Relaxed structures: Pm-3m YMg(110) on R-3m Sb2Te3(0001)

4 cells of YMg(110) on 5 of Sb2Te3(0001), with [001] along [10-10]; the film is strained by −0.5% and −2.5% in the plane and +1.1% along its normal. The learned potential PET-MAD placed the film on the substrate, for up to three pairs of terminations. DFT then relaxed up to 6 Å on each side of the interface, with the rest of the substrate held and the rest of the film rigid, and the same atoms of each slab alone.

The interface (20 Mg, 30 Sb, 45 Te and 20 Y atoms), relaxed in r2SCAN+rVV10:
115
Lattice="0 7.4168 0 -10.7052 -3.7084 0 0 0 56" pbc="T T F"
Te -8.559 0 7.248
Te -4.277 0 7.248
Te -10.701 3.709 7.248
Te -6.418 3.709 7.248
Te -2.136 3.709 7.248
Sb -8.56 -2.469 8.939
Sb -10.701 1.239 8.939
Sb -6.419 1.239 8.939
Sb -2.137 1.239 8.939
Sb -4.278 4.948 8.939
Te -10.703 -1.234 10.911
Te -6.421 -1.234 10.911
Te -8.562 2.474 10.911
Te -4.28 2.474 10.911
Te -2.139 6.183 10.911
Sb -8.564 0 12.879
Sb -4.282 0 12.879
Sb 0 0 12.879
Sb -6.423 3.708 12.879
Sb -2.141 3.708 12.879
Te -8.564 -2.472 14.58
Te -6.423 1.236 14.58
Te -2.141 1.236 14.58
Te -4.282 4.944 14.58
Te 0 4.944 14.58
Te -6.423 -1.236 17.609
Te -8.564 2.472 17.609
Te -4.282 2.472 17.609
Te 0 2.472 17.609
Te -2.141 6.181 17.609
Sb -8.564 0 19.31
Sb -4.282 0 19.31
Sb 0 0 19.31
Sb -6.423 3.708 19.31
Sb -2.141 3.708 19.31
Te -8.564 -2.472 21.284
Te -6.423 1.236 21.284
Te -2.141 1.236 21.284
Te -4.282 4.944 21.284
Te 0 4.944 21.284
Sb -6.423 -1.236 23.258
Sb -8.564 2.472 23.258
Sb -4.282 2.472 23.258
Sb 0 2.472 23.258
Sb -2.141 6.181 23.258
Te -8.564 0 24.959
Te -4.282 0 24.959
Te 0 0 24.959
Te -6.423 3.708 24.959
Te -2.141 3.708 24.959
Te -8.564 -2.472 27.988
Te -6.423 1.236 27.988
Te -2.141 1.236 27.988
Te -4.282 4.944 27.988
Te 0 4.944 27.988
Sb -6.423 -1.236 29.689
Sb -8.564 2.472 29.689
Sb -4.282 2.472 29.689
Sb 0 2.472 29.689
Sb -2.141 6.181 29.689
Te -8.509 -0.1 31.668
Te -4.281 0.008 31.651
Te -6.429 3.738 31.712
Te -2.14 3.741 31.696
Te -0.05 7.313 31.666
Sb -8.553 -2.434 33.493
Sb -0.011 4.964 33.505
Sb -6.091 1.604 33.644
Sb -2.466 1.591 33.617
Sb -4.271 3.576 34.911
Te -6.604 -1.402 35.313
Te -1.931 6.065 35.291
Te -8.408 2.333 35.499
Te -0.198 2.346 35.535
Te -4.265 0.626 36.807
Y -7.087 0.549 37.706
Y -1.64 4.188 37.672
Y -7.36 4.269 37.687
Y -1.483 0.521 37.751
Mg -9.749 2.243 38.098
Mg -4.521 2.891 38.099
Mg -9.743 -1.179 38.156
Mg -4.468 5.74 38.152
Mg -6.972 -1.325 40.449
Y -4.287 0.584 40.422
Mg -6.995 2.436 40.43
Mg -1.631 2.451 40.457
Mg -1.666 6.054 40.457
Y -9.703 -3.167 40.61
Y -9.651 0.561 40.663
Y -4.316 4.263 40.801
Mg -9.677 -1.302 43.281
Mg -4.325 -1.302 43.281
Y -7.001 0.552 43.281
Y -1.649 0.552 43.281
Mg -9.677 2.407 43.281
Mg -4.325 2.407 43.281
Y -7.001 4.261 43.281
Y -1.649 4.261 43.281
Mg -6.995 -1.301 45.931
Mg -6.995 2.407 45.931
Mg -1.642 2.407 45.931
Mg -1.642 6.115 45.931
Y -9.674 -3.156 46.03
Y -9.674 0.553 46.03
Y -4.321 0.553 46.03
Y -4.321 4.261 46.03
Y -6.996 0.554 48.564
Y -1.644 0.554 48.564
Y -6.996 4.262 48.564
Y -1.644 4.262 48.564
Mg -9.672 -1.3 48.737
Mg -4.32 -1.3 48.737
Mg -9.672 2.408 48.737
Mg -4.32 2.408 48.737

The strained slab of Pm-3m YMg(110) alone (20 Mg and 20 Y atoms), relaxed in r2SCAN+rVV10:
40
Lattice="0 7.4168 0 -10.7052 -3.7084 0 0 0 24" pbc="T T F"
Mg -9.677 -1.342 6.485
Mg -4.324 -1.342 6.485
Mg -9.677 2.367 6.485
Mg -4.324 2.367 6.485
Y -7 0.512 6.74
Y -1.648 0.512 6.74
Y -7 4.221 6.74
Y -1.648 4.221 6.74
Y -9.676 -3.196 9.2
Y -9.676 0.512 9.2
Y -4.324 0.513 9.2
Y -4.324 4.221 9.2
Mg -7 -1.342 9.357
Mg -7 2.367 9.357
Mg -1.648 2.367 9.357
Mg -1.648 6.075 9.357
Mg -9.679 -1.342 12.002
Mg -4.326 -1.342 12.002
Y -7.003 0.512 12.002
Y -1.65 0.512 12.002
Mg -9.679 2.366 12.002
Mg -4.326 2.366 12.002
Y -7.003 4.22 12.002
Y -1.65 4.22 12.002
Mg -6.996 -1.342 14.652
Mg -6.996 2.366 14.652
Mg -1.643 2.366 14.652
Mg -1.643 6.075 14.652
Y -9.675 -3.196 14.751
Y -9.675 0.512 14.751
Y -4.323 0.512 14.751
Y -4.323 4.221 14.751
Y -6.998 0.513 17.286
Y -1.645 0.513 17.286
Y -6.998 4.222 17.286
Y -1.645 4.222 17.286
Mg -9.674 -1.341 17.458
Mg -4.321 -1.341 17.458
Mg -9.674 2.368 17.458
Mg -4.321 2.368 17.458
